Relaxed structures: P-421m BaS3(100) on P63mc CdSe(10-10)

1 cell of BaS3(100) on 1 of CdSe(10-10), with [001] along [1-210]; the film is strained by +4.0% and +2.6% in the plane and −2.9% along its normal. The learned potential PET-MAD placed the film on the substrate, for up to three pairs of terminations. DFT then relaxed up to 6 Å on each side of the interface, with the rest of the substrate held and the rest of the film rigid, and the same atoms of each slab alone.

The interface (6 Ba, 12 Cd, 18 S and 12 Se atoms), relaxed in r2SCAN+rVV10:
48
Lattice="4.3285 0 0 0 7.0487 0 0 0 56" pbc="T T F"
Se 2.163 4.154 7.435
Cd 2.167 6.536 8.272
Cd 0 3.524 8.783
Se 0.001 0.805 8.903
Se 4.328 4.354 11.337
Cd 0.001 7.003 11.423
Se 2.164 0.87 12.615
Cd 2.164 3.523 12.615
Se 2.164 4.394 15.114
Cd 2.164 7.047 15.114
Se 0 0.87 16.363
Cd 0 3.523 16.363
Se 0 4.394 18.863
Cd 0 7.047 18.863
Se 2.164 0.87 20.112
Cd 2.164 3.523 20.112
Se 2.164 4.394 22.611
Cd 2.164 7.047 22.611
Cd 4.326 3.476 23.793
Se 0.003 0.833 23.911
Se 0.024 4.374 26.252
Cd 0.04 7.045 26.442
Cd 2.202 3.364 27.386
Se 2.204 0.781 27.853
S 1.97 4.749 29.54
Ba 4.269 0.003 30.605
S 0.834 3.429 30.665
S 1.998 2.153 31.818
S 2.278 5.734 32.731
S 3.401 6.995 33.945
Ba 4.325 3.468 33.955
S 2.287 1.21 35.16
S 2.022 4.729 36.121
S 0.916 3.434 37.311
Ba 4.311 6.96 37.303
S 2.026 2.135 38.491
S 2.283 5.668 39.459
Ba 0.002 3.435 40.644
S 3.392 6.965 40.644
S 2.287 1.21 41.833
S 2.022 4.729 42.795
S 0.891 3.43 43.938
Ba 4.264 6.923 44.023
S 2.015 2.147 45.128
S 2.21 5.797 46.31
Ba 4.278 3.349 47.135
S 3.318 0.108 47.497
S 2.209 1.459 48.584

The strained slab of P-421m BaS3(100) alone (6 Ba and 18 S atoms), relaxed in r2SCAN+rVV10:
24
Lattice="4.3285 0 0 0 7.0487 0 0 0 33.6" pbc="T T F"
S 2.101 4.972 7.19
S 0.973 3.639 8.289
Ba 0.028 6.877 8.617
S 2.084 2.273 9.475
S 2.304 5.68 10.627
Ba 0.051 3.402 11.725
S 3.42 6.961 11.828
S 2.289 1.203 12.982
S 2.024 4.723 13.943
S 0.918 3.428 15.133
Ba 4.313 6.953 15.124
S 2.028 2.129 16.313
S 2.286 5.662 17.28
Ba 0.004 3.428 18.466
S 3.394 6.959 18.465
S 2.289 1.203 19.655
S 2.024 4.723 20.616
S 0.893 3.423 21.76
Ba 4.266 6.917 21.845
S 2.017 2.14 22.95
S 2.212 5.791 24.132
Ba 4.28 3.343 24.957
S 3.321 0.102 25.318
S 2.211 1.452 26.405
